Relaxed structures: I-42m Cu2HgSiTe4(110) on I41/amd CaCrO4(101)

2 cells of Cu2HgSiTe4(110) on 3 of CaCrO4(101), with [1-1-1] along [010]; the film is strained by +3.9% and −2.6% in the plane and +0.0% along its normal. The learned potential PET-MAD placed the film on the substrate, for up to three pairs of terminations. DFT then relaxed up to 6 Å on each side of the interface, with the rest of the substrate held and the rest of the film rigid, and the same atoms of each slab alone.

The interface (24 Ca, 24 Cr, 24 Cu, 12 Hg, 96 O, 12 Si and 48 Te atoms), relaxed in r2SCAN+rVV10:
240
Lattice="-4.3511 5.7582 0 -9.2552 -11.5164 0 0 0 60.48" pbc="T T F"
O -10.1 -9.301 7.674
O -11.724 -7.18 7.668
Ca -12.773 -5.125 7.699
Ca -6.788 -5.125 7.699
O -8.465 -3.543 7.674
O -10.089 -1.422 7.668
O -4.103 -1.422 7.668
Ca -5.153 0.633 7.699
O -6.831 2.215 7.674
O -8.641 -6.517 8.191
O -7.006 -0.758 8.191
O -1.02 -0.758 8.191
O -11.057 -3.843 8.337
O -5.071 -3.843 8.337
O -3.437 1.915 8.337
Cr -11.374 -8.593 8.405
Cr -9.739 -2.834 8.405
Cr -3.754 -2.834 8.405
Cr -8.43 -6.368 9.785
Cr -6.796 -0.61 9.785
Cr -0.81 -0.61 9.785
O -13.095 -5.372 9.919
O -7.109 -5.372 9.919
O -5.474 0.386 9.919
O -11.115 -8.389 10.017
O -9.481 -2.631 10.017
O -3.495 -2.631 10.017
O -8.177 -7.819 10.503
O -9.75 -5.726 10.512
O -6.542 -2.061 10.503
O -8.116 0.032 10.512
O -2.13 0.032 10.512
O -4.907 3.697 10.503
Ca -11.38 -4.075 10.892
Ca -5.394 -4.075 10.892
Ca -3.759 1.683 10.892
Ca -10.081 -7.615 12.068
Ca -8.446 -1.857 12.068
Ca -2.46 -1.857 12.068
O -8.964 -9.655 12.499
O -11.736 -5.986 12.499
O -5.75 -5.986 12.499
O -7.329 -3.897 12.499
O -4.116 -0.228 12.499
O -5.695 1.861 12.499
O -10.322 -3.277 12.823
O -4.336 -3.277 12.823
O -2.702 2.482 12.823
O -8.384 -6.335 13.167
O -6.75 -0.577 13.167
O -0.764 -0.577 13.167
Cr -13.053 -5.34 13.262
Cr -7.067 -5.34 13.262
Cr -5.433 0.418 13.262
Cr -10.06 -3.079 14.444
Cr -4.074 -3.079 14.444
Cr -2.44 2.679 14.444
O -10.378 -7.842 14.539
O -8.743 -2.084 14.539
O -2.758 -2.084 14.539
O -12.791 -5.143 14.882
O -6.806 -5.143 14.882
O -5.171 0.616 14.882
O -7.026 -8.191 15.206
O -9.798 -4.522 15.206
O -3.813 -4.522 15.206
O -5.392 -2.433 15.206
O -2.178 1.236 15.206
O -3.757 3.325 15.206
Ca -8.702 -6.576 15.625
Ca -7.067 -0.817 15.625
Ca -1.082 -0.817 15.625
Ca -11.695 -4.314 16.807
Ca -5.709 -4.314 16.807
Ca -4.074 1.444 16.807
O -9.02 -8.457 17.226
O -10.599 -6.367 17.226
O -7.385 -2.699 17.226
O -8.964 -0.609 17.226
O -2.978 -0.609 17.226
O -5.75 3.06 17.226
O -13.592 -5.747 17.55
O -7.606 -5.747 17.55
O -5.971 0.011 17.55
O -10.019 -3.048 17.894
O -4.033 -3.048 17.894
O -2.399 2.711 17.894
Cr -10.337 -7.811 17.989
Cr -8.702 -2.053 17.989
Cr -2.716 -2.053 17.989
Cr -13.33 -5.549 19.171
Cr -7.344 -5.549 19.171
Cr -5.709 0.209 19.171
O -12.013 -4.554 19.266
O -6.027 -4.554 19.266
O -4.392 1.204 19.266
O -10.075 -7.613 19.61
O -8.44 -1.855 19.61
O -2.454 -1.855 19.61
O -7.082 -6.993 19.934
O -8.661 -4.903 19.934
O -5.447 -1.234 19.934
O -7.026 0.855 19.934
O -1.04 0.855 19.934
O -3.813 4.524 19.934
Ca -10.315 -3.279 20.346
Ca -4.338 -3.282 20.354
Ca -2.713 2.492 20.391
Ca -8.972 -6.844 21.534
Ca -7.366 -1.068 21.542
Ca -1.418 -1.007 21.518
O -10.597 -5.186 21.847
O -7.83 -8.874 21.935
O -4.66 -5.199 21.855
O -6.261 -3.114 21.923
O -3.132 0.589 21.899
O -4.64 2.723 22.005
O -10.845 -8.177 22.318
O -3.314 -2.542 22.442
O -13.21 -5.587 22.473
O -9.285 -2.55 22.457
O -7.259 -5.598 22.562
Cr -11.908 -4.584 22.61
Cr -5.963 -4.569 22.626
O -5.774 0.287 22.603
Cr -4.414 1.246 22.692
Cr -10.556 -8.109 23.944
Cr -3.039 -2.166 24.009
O -1.828 -1.049 23.973
O -9.215 -7.127 24.112
Cr -8.999 -2.417 24.063
O -11.626 -4.474 24.232
O -5.673 -4.423 24.208
O -7.792 -1.301 24.168
O -4.145 1.358 24.276
O -10.225 -9.591 24.495
O -11.835 -7.483 24.739
O -8.533 -3.828 24.72
Ca -4.256 5.582 24.733
Ca -7.466 -5.859 24.842
O -4.364 -1.565 24.751
O -10.378 -1.929 24.921
Ca -6.062 0.023 24.883
O -6.827 2.293 24.901
Cu -11.369 -3.356 25.837
Cu -6.89 2.571 26.855
Te -4.365 -4.918 26.953
Te -8.867 -10.061 27.3
Te -11.098 -7.825 28.682
Te -10.452 -2.153 28.725
Te -6.51 -2.172 28.699
Te -5.861 3.743 28.799
Si -12.974 -6.122 28.967
Si -8.46 -0.519 28.993
Hg -8.597 -6.736 29.373
Hg -4.114 -0.95 29.353
Te -4.041 -4.664 30.94
Te -8.718 -10.397 31.001
Cu -10.904 -9.001 30.964
Cu -10.816 -3.349 30.992
Cu -6.261 -3.321 30.992
Cu -6.15 2.392 31.009
Te -3.892 1.127 31.24
Te -8.54 -4.636 31.251
Te -10.648 -7.776 33.23
Te -6.566 -7.807 33.228
Hg -13.112 -6.269 33.225
Si -8.587 -6.25 33.227
Te -6.021 -2.017 33.23
Te -1.938 -2.049 33.228
Hg -8.485 -0.511 33.225
Si -3.959 -0.492 33.227
Te -8.544 -4.656 35.211
Te -3.916 1.102 35.211
Cu -10.922 -9.151 35.384
Cu -10.781 -3.388 35.403
Cu -6.294 -3.393 35.384
Cu -6.153 2.37 35.403
Te -8.681 -10.416 35.572
Te -4.054 -4.657 35.572
Te -11.055 -7.807 37.556
Hg -8.623 -6.269 37.554
Si -13.076 -6.25 37.556
Te -10.51 -2.017 37.559
Te -6.428 -2.049 37.556
Si -8.448 -0.492 37.556
Hg -3.995 -0.511 37.554
Te -5.883 3.741 37.559
Te -8.682 -10.414 39.54
Te -4.054 -4.656 39.54
Cu -10.919 -9.147 39.732
Cu -10.784 -3.393 39.713
Cu -6.292 -3.388 39.732
Cu -6.156 2.366 39.713
Te -8.543 -4.657 39.9
Te -3.916 1.101 39.9
Te -10.648 -7.776 41.888
Te -6.566 -7.807 41.885
Hg -13.112 -6.269 41.883
Si -8.587 -6.25 41.885
Te -6.021 -2.017 41.888
Te -1.938 -2.049 41.885
Hg -8.485 -0.511 41.883
Si -3.959 -0.492 41.885
Te -8.544 -4.656 43.869
Te -3.916 1.102 43.869
Cu -10.922 -9.151 44.042
Cu -6.294 -3.393 44.042
Cu -10.781 -3.388 44.06
Cu -6.153 2.37 44.06
Te -8.681 -10.416 44.229
Te -4.054 -4.657 44.229
Te -11.055 -7.807 46.214
Hg -8.623 -6.269 46.212
Si -13.076 -6.25 46.214
Te -10.51 -2.017 46.217
Te -6.428 -2.049 46.214
Si -8.448 -0.492 46.214
Hg -3.995 -0.511 46.212
Te -5.883 3.741 46.217
Te -8.628 -10.365 48.159
Te -4 -4.607 48.159
Cu -10.917 -9.202 48.364
Cu -6.289 -3.443 48.364
Cu -10.688 -3.276 48.485
Cu -6.06 2.482 48.485
Te -8.517 -4.713 48.594
Te -3.889 1.045 48.594
Hg -8.871 -0.869 50.015
Hg -4.244 4.889 50.015
Te -10.733 -7.618 50.385
Te -6.106 -1.86 50.385
Si -8.559 -6.236 50.67
Si -3.931 -0.478 50.67
Te -6.723 -8.027 50.822
Te -2.095 -2.269 50.822
Cu -7.023 -3.535 51.885
Cu -2.395 2.223 51.885
Te -8.724 -4.988 52.781
Te -4.096 0.77 52.781

The strained slab of I-42m Cu2HgSiTe4(110) alone (24 Cu, 12 Hg, 12 Si and 48 Te atoms), relaxed in r2SCAN+rVV10:
96
Lattice="-4.3511 5.7582 0 -9.2552 -11.5164 0 0 0 40.32" pbc="T T F"
Te -8.835 -10.752 7.109
Te -4.208 -4.994 7.108
Cu -11.468 -3.562 8.004
Cu -6.84 2.196 8.001
Te -11.187 -8.025 9.096
Te -6.559 -2.266 9.096
Si -13.036 -6.235 9.216
Si -8.408 -0.476 9.216
Te -6.239 -7.626 9.484
Te -1.611 -1.87 9.484
Hg -4.363 -0.849 9.849
Hg -8.993 -6.606 9.85
Te -8.655 -10.486 11.293
Te -4.027 -4.727 11.293
Cu -10.836 -9.072 11.412
Cu -6.208 -3.313 11.412
Cu -10.79 -3.432 11.5
Cu -6.162 2.326 11.501
Te -8.508 -4.616 11.726
Te -3.881 1.141 11.726
Te -10.647 -7.796 13.669
Te -6.565 -7.827 13.667
Hg -13.111 -6.29 13.665
Si -8.585 -6.27 13.667
Te -1.937 -2.069 13.667
Te -6.02 -2.038 13.669
Hg -8.484 -0.531 13.665
Si -3.958 -0.512 13.667
Te -8.542 -4.677 15.65
Te -3.915 1.082 15.65
Cu -10.921 -9.171 15.823
Cu -10.78 -3.409 15.842
Cu -6.293 -3.413 15.823
Cu -6.152 2.349 15.842
Te -8.68 -10.436 16.011
Te -4.053 -4.678 16.011
Te -11.054 -7.827 17.996
Si -13.075 -6.27 17.995
Hg -8.622 -6.29 17.993
Te -6.426 -2.069 17.996
Te -10.509 -2.038 17.998
Si -8.447 -0.512 17.995
Hg -3.994 -0.531 17.993
Te -5.881 3.72 17.998
Te -8.681 -10.435 19.979
Te -4.053 -4.677 19.979
Cu -10.918 -9.167 20.171
Cu -10.782 -3.413 20.152
Cu -6.29 -3.409 20.171
Cu -6.155 2.345 20.152
Te -8.542 -4.678 20.34
Te -3.914 1.08 20.34
Te -10.647 -7.796 22.327
Te -6.565 -7.827 22.325
Hg -13.111 -6.29 22.322
Si -8.585 -6.27 22.324
Te -1.937 -2.069 22.325
Te -6.02 -2.038 22.327
Hg -8.484 -0.531 22.322
Si -3.958 -0.512 22.324
Te -8.542 -4.677 24.308
Te -3.915 1.082 24.308
Cu -10.921 -9.171 24.481
Cu -10.78 -3.409 24.5
Cu -6.293 -3.413 24.481
Cu -6.152 2.349 24.5
Te -8.68 -10.436 24.668
Te -4.053 -4.678 24.668
Te -11.054 -7.827 26.653
Si -13.075 -6.27 26.653
Hg -8.622 -6.29 26.651
Te -6.426 -2.069 26.653
Te -10.509 -2.038 26.656
Si -8.447 -0.512 26.653
Hg -3.994 -0.531 26.651
Te -5.881 3.72 26.656
Te -8.627 -10.385 28.598
Te -3.999 -4.627 28.598
Cu -10.916 -9.222 28.804
Cu -6.288 -3.464 28.804
Cu -10.687 -3.296 28.924
Cu -6.059 2.462 28.924
Te -8.515 -4.733 29.033
Te -3.888 1.025 29.033
Hg -8.87 -0.89 30.454
Hg -4.242 4.868 30.454
Te -10.732 -7.638 30.824
Te -6.105 -1.88 30.824
Si -8.557 -6.256 31.109
Si -3.93 -0.498 31.109
Te -6.722 -8.048 31.261
Te -2.094 -2.289 31.261
Cu -7.021 -3.556 32.324
Cu -2.394 2.203 32.324
Te -8.723 -5.008 33.221
Te -4.095 0.75 33.221

The interface (24 Ca, 24 Cr, 24 Cu, 12 Hg, 96 O, 12 Si and 48 Te atoms), relaxed in r2SCAN+rVV10:
240
Lattice="-4.3511 5.7582 0 -9.2552 -11.5164 0 0 0 60.48" pbc="T T F"
O -8.747 -6.604 6.562
O -7.112 -0.846 6.562
O -1.126 -0.846 6.562
Cr -8.473 -6.401 8.095
Cr -6.838 -0.643 8.095
Cr -0.852 -0.643 8.095
O -13.168 -5.421 8.288
O -7.182 -5.421 8.288
O -5.548 0.337 8.288
O -8.219 -7.882 8.862
O -9.83 -5.759 8.864
O -6.584 -2.123 8.862
O -8.195 -0.001 8.864
O -2.209 -0.001 8.864
O -4.95 3.635 8.862
Ca -11.554 -4.209 9.269
Ca -5.569 -4.21 9.269
Ca -3.934 1.549 9.269
Ca -9.991 -7.549 10.489
Ca -8.356 -1.791 10.489
Ca -2.37 -1.79 10.489
O -8.997 -9.685 10.89
O -11.773 -6.012 10.892
O -5.787 -6.012 10.892
O -7.362 -3.927 10.89
O -4.152 -0.254 10.892
O -5.727 1.831 10.89
O -10.312 -3.268 11.158
O -4.326 -3.268 11.158
O -2.691 2.49 11.158
O -8.393 -6.345 11.571
Cr -13.073 -5.357 11.635
Cr -7.088 -5.357 11.635
O -6.759 -0.587 11.571
O -0.773 -0.587 11.571
Cr -5.453 0.401 11.635
Cr -10.076 -3.091 12.781
Cr -4.09 -3.091 12.781
Cr -2.456 2.668 12.781
O -10.409 -7.864 12.898
O -8.774 -2.105 12.898
O -2.788 -2.105 12.898
O -12.791 -5.143 13.225
O -6.806 -5.143 13.225
O -5.171 0.616 13.225
O -7.026 -8.191 13.549
O -9.798 -4.522 13.549
O -3.813 -4.522 13.549
O -5.392 -2.433 13.549
O -2.178 1.236 13.549
O -3.757 3.325 13.549
Ca -8.702 -6.576 13.968
Ca -7.067 -0.817 13.968
Ca -1.082 -0.817 13.968
Ca -11.695 -4.314 15.15
Ca -5.709 -4.314 15.15
Ca -4.074 1.444 15.15
O -9.02 -8.457 15.569
O -10.599 -6.367 15.569
O -7.385 -2.699 15.569
O -8.964 -0.609 15.569
O -2.978 -0.609 15.569
O -5.75 3.06 15.569
O -13.592 -5.747 15.893
O -7.606 -5.747 15.893
O -5.971 0.011 15.893
O -10.019 -3.048 16.237
O -4.033 -3.048 16.237
O -2.399 2.711 16.237
Cr -10.337 -7.811 16.332
Cr -8.702 -2.053 16.332
Cr -2.716 -2.053 16.332
Cr -13.33 -5.549 17.514
Cr -7.344 -5.549 17.514
Cr -5.709 0.209 17.514
O -12.013 -4.554 17.608
O -6.027 -4.554 17.608
O -4.392 1.204 17.608
O -10.075 -7.613 17.952
O -8.44 -1.855 17.952
O -2.454 -1.855 17.952
O -7.082 -6.993 18.276
O -8.661 -4.903 18.276
O -5.447 -1.234 18.276
O -7.026 0.855 18.276
O -1.04 0.855 18.276
O -3.813 4.524 18.276
Ca -10.337 -3.288 18.695
Ca -4.351 -3.288 18.695
Ca -2.716 2.47 18.695
Ca -8.979 -6.785 19.877
Ca -7.344 -1.026 19.877
Ca -1.358 -1.026 19.877
O -7.882 -8.838 20.296
O -10.655 -5.169 20.296
O -4.669 -5.169 20.296
O -6.248 -3.08 20.296
O -3.034 0.589 20.296
O -4.613 2.679 20.296
O -10.875 -8.218 20.62
O -9.241 -2.459 20.62
O -3.255 -2.459 20.62
O -7.288 -5.484 20.945
O -5.64 0.26 20.932
O -13.25 -5.504 20.967
Cr -11.951 -4.507 21.073
Cr -5.971 -4.509 21.057
Cr -4.336 1.244 21.056
Cr -10.599 -8.047 22.217
Cr -8.97 -2.194 22.203
Cr -2.972 -2.238 22.21
O -7.665 -1.208 22.239
O -9.295 -7.055 22.301
O -1.667 -1.247 22.254
O -11.71 -4.312 22.698
O -5.744 -4.319 22.685
O -4.1 1.401 22.687
O -10.328 -9.495 22.957
O -11.915 -7.417 22.966
O -5.922 -7.287 22.96
O -8.677 -3.591 23.003
O -4.256 -1.583 22.993
O -7.034 2.109 22.986
Ca -7.707 -5.733 23.3
Ca -6.045 -0.038 23.306
Ca -4.402 5.642 23.34
Ca -4.521 -3.412 24.578
Ca -10.477 -3.215 24.6
Ca -2.843 2.224 24.566
O -9.593 -5.378 24.816
O -6.241 -1.835 24.926
O -7.835 0.278 24.867
O -4.744 3.598 24.908
O -7.903 -7.427 25.042
O -1.852 0.069 24.984
O -10.583 -7.829 25.451
Cr -9.337 -6.796 25.649
Cr -7.532 -1.123 25.735
O -8.848 -2.107 25.769
Cr -1.597 -1.394 25.778
O -3.02 -2.294 25.998
O -9.223 -6.436 27.227
O -1.054 -1.067 27.23
O -7.06 -0.727 27.196
Cu -3.918 -2.685 27.682
Te -5.978 -4.081 27.878
Te -1.562 1.785 28.026
Cu -9.376 -7.819 28.535
Te -8.242 -1.557 29.839
Te -3.253 -1.454 29.843
Te -3.617 4.331 29.77
Si -5.693 -5.505 29.898
Si -1.243 0.231 29.931
Te -7.656 -7.181 30.186
Hg -10.386 -6.133 30.449
Hg -5.825 -0.34 30.358
Te -10.454 -9.783 31.991
Te -5.745 -4.009 31.97
Cu -3.373 3.163 32.041
Cu -7.974 -2.674 32.105
Cu -3.507 -2.73 32.085
Cu -8.161 -8.643 32.25
Te -10.214 -4.037 32.344
Te -5.604 1.743 32.308
Te -8.264 -7.165 34.311
Te -12.346 -7.133 34.314
Si -10.285 -5.608 34.311
Hg -5.832 -5.627 34.309
Te -7.719 -1.375 34.314
Te -3.636 -1.406 34.311
Hg -1.204 0.131 34.309
Si -5.657 0.151 34.311
Te -10.242 -4.014 36.295
Te -5.614 1.744 36.295
Cu -8.128 -8.504 36.486
Cu -7.992 -2.75 36.468
Cu -3.5 -2.746 36.486
Cu -3.365 3.008 36.468
Te -10.379 -9.773 36.655
Te -5.752 -4.015 36.655
Te -7.857 -7.133 38.643
Hg -10.321 -5.627 38.638
Si -5.795 -5.608 38.64
Te -8.126 -1.406 38.64
Te -3.229 -1.375 38.643
Hg -5.693 0.131 38.638
Si -1.168 0.151 38.64
Te -3.498 4.352 38.64
Te -10.38 -9.772 40.624
Te -5.752 -4.014 40.624
Cu -8.13 -8.508 40.797
Cu -3.503 -2.75 40.797
Cu -7.99 -2.746 40.815
Cu -3.362 3.012 40.815
Te -10.241 -4.015 40.984
Te -5.614 1.743 40.984
Te -8.264 -7.165 42.969
Te -12.346 -7.133 42.971
Si -10.285 -5.608 42.969
Hg -5.832 -5.627 42.967
Te -7.719 -1.375 42.971
Te -3.636 -1.406 42.969
Hg -1.204 0.131 42.967
Si -5.657 0.151 42.969
Te -10.242 -4.014 44.953
Te -5.614 1.744 44.953
Cu -8.128 -8.504 45.144
Cu -7.992 -2.75 45.126
Cu -3.5 -2.746 45.144
Cu -3.365 3.008 45.126
Te -10.379 -9.773 45.313
Te -5.752 -4.015 45.313
Te -7.857 -7.133 47.3
Hg -10.321 -5.627 47.296
Si -5.795 -5.608 47.298
Te -8.126 -1.406 47.298
Te -3.229 -1.375 47.3
Hg -5.693 0.131 47.296
Si -1.168 0.151 47.298
Te -3.498 4.352 47.298
Te -10.326 -9.722 49.243
Te -5.698 -3.964 49.243
Cu -7.987 -2.801 49.448
Cu -3.36 2.957 49.448
Cu -8.035 -8.392 49.568
Cu -3.407 -2.634 49.568
Te -10.214 -4.07 49.677
Te -5.587 1.688 49.677
Hg -6.218 -5.985 51.099
Hg -1.591 -0.227 51.099
Te -12.431 -6.975 51.468
Te -7.804 -1.217 51.468
Si -10.257 -5.594 51.754
Si -5.629 0.165 51.754
Te -8.421 -7.385 51.905
Te -3.793 -1.627 51.905
Cu -8.721 -2.893 52.969
Cu -4.093 2.865 52.969
Te -10.422 -4.346 53.865
Te -5.794 1.413 53.865
